Relaxed structures: P-6m2 MoC(10-10) on Pa-3 MgSe2(100)

5 cells of MoC(10-10) on 1 of MgSe2(100), with [1-21-6] along [010]; the film is strained by +2.2% and −1.0% in the plane and −0.4% along its normal. The learned potential PET-MAD placed the film on the substrate, for up to three pairs of terminations. DFT then relaxed up to 6 Å on each side of the interface, with the rest of the substrate held and the rest of the film rigid, and the same atoms of each slab alone.

The interface (25 C, 12 Mg, 25 Mo and 24 Se atoms), relaxed in r2SCAN+rVV10:
86
Lattice="6.4411 0 0 0 6.4411 0 0 0 43.2" pbc="T T F"
Se 5.731 0.814 6.618
Se 3.928 4.031 6.614
Mg 3.337 0.027 7.545
Mg 6.322 3.251 7.545
Se 2.534 2.607 7.936
Se 0.686 5.831 7.938
Se 5.732 2.509 9.969
Se 3.929 5.727 9.97
Mg 3.185 3.2 10.562
Mg 0.034 6.424 10.565
Se 2.534 0.686 11.289
Se 0.686 3.907 11.289
Se 5.755 0.686 13.138
Se 3.907 3.907 13.138
Mg 3.22 0 13.824
Mg 0 3.22 13.824
Se 2.534 2.534 14.51
Se 0.686 5.755 14.51
Se 5.755 2.534 16.358
Se 3.907 5.755 16.358
Mg 0 0 17.044
Mg 3.22 3.22 17.044
Se 2.534 0.686 17.73
Se 0.686 3.907 17.73
Se 5.749 0.676 19.587
Se 3.912 3.881 19.593
Mg 0.029 3.221 20.243
Mg 3.191 6.42 20.242
Se 2.563 2.517 21
Se 0.654 5.762 20.998
Se 5.813 2.516 22.777
Se 3.882 5.64 22.755
Mg 3.459 3.134 23.671
Mg 6.088 0.112 23.757
Se 2.324 0.617 24.028
Se 0.909 4.067 23.996
C 2.392 0.148 25.903
C 1.024 3.989 25.917
C 6.251 1.4 26.015
C 3.632 2.757 25.952
C 4.952 5.318 26.063
Mo 4.314 0.793 26.678
Mo 1.702 2.065 26.67
Mo 5.544 3.35 26.678
Mo 3.032 4.632 26.65
Mo 0.385 5.941 26.7
C 3 1.431 28.332
C 0.424 2.725 28.334
C 4.287 4.01 28.345
C 1.717 5.293 28.323
C 5.572 0.147 28.365
Mo 1.068 0.791 29.169
Mo 4.933 2.081 29.172
Mo 2.358 3.369 29.162
Mo 6.222 4.654 29.172
Mo 3.641 5.944 29.167
C 2.354 0.147 30.839
C 6.219 1.435 30.839
C 3.643 2.723 30.839
C 1.066 4.011 30.839
C 4.931 5.3 30.839
Mo 4.289 0.788 31.676
Mo 1.712 2.077 31.676
Mo 5.577 3.365 31.676
Mo 3 4.653 31.676
Mo 0.424 5.941 31.676
C 5.577 0.144 33.348
C 3 1.433 33.348
C 0.424 2.721 33.348
C 4.288 4.009 33.348
C 1.712 5.297 33.348
Mo 1.07 0.788 34.186
Mo 4.935 2.076 34.186
Mo 2.358 3.364 34.186
Mo 6.223 4.652 34.186
Mo 3.647 5.941 34.186
C 2.356 0.143 35.921
C 6.22 1.431 35.921
C 3.644 2.72 35.921
C 1.067 4.008 35.921
C 4.932 5.296 35.921
Mo 4.29 0.787 36.602
Mo 1.713 2.075 36.602
Mo 5.578 3.363 36.602
Mo 3.002 4.652 36.602
Mo 0.425 5.94 36.602

The strained slab of P-6m2 MoC(10-10) alone (25 C and 25 Mo atoms), relaxed in r2SCAN+rVV10:
50
Lattice="6.4411 0 0 0 6.4411 0 0 0 24" pbc="T T F"
C 2.353 0.134 6.711
C 6.218 1.422 6.711
C 3.641 2.71 6.711
C 1.065 3.998 6.711
C 4.929 5.286 6.711
Mo 4.285 0.778 7.276
Mo 1.709 2.066 7.276
Mo 5.574 3.355 7.276
Mo 2.997 4.643 7.276
Mo 0.421 5.931 7.276
C 5.573 0.134 8.991
C 2.997 1.422 8.991
C 0.42 2.71 8.991
C 4.285 3.999 8.991
C 1.709 5.287 8.991
Mo 1.065 0.778 9.804
Mo 4.929 2.066 9.804
Mo 2.353 3.354 9.804
Mo 6.218 4.643 9.804
Mo 3.641 5.931 9.804
C 2.352 0.135 11.476
C 6.217 1.423 11.476
C 3.64 2.711 11.476
C 1.064 3.999 11.476
C 4.929 5.288 11.476
Mo 4.286 0.777 12.313
Mo 1.71 2.065 12.313
Mo 5.574 3.353 12.313
Mo 2.998 4.641 12.313
Mo 0.422 5.93 12.313
C 5.574 0.133 13.985
C 2.998 1.421 13.985
C 0.421 2.709 13.985
C 4.286 3.997 13.985
C 1.71 5.285 13.985
Mo 1.068 0.776 14.823
Mo 4.932 2.064 14.823
Mo 2.356 3.352 14.823
Mo 6.221 4.641 14.823
Mo 3.644 5.929 14.823
C 2.353 0.131 16.558
C 6.218 1.42 16.558
C 3.641 2.708 16.558
C 1.065 3.996 16.558
C 4.929 5.284 16.558
Mo 4.287 0.775 17.239
Mo 1.711 2.063 17.239
Mo 5.576 3.352 17.239
Mo 2.999 4.64 17.239
Mo 0.423 5.928 17.239
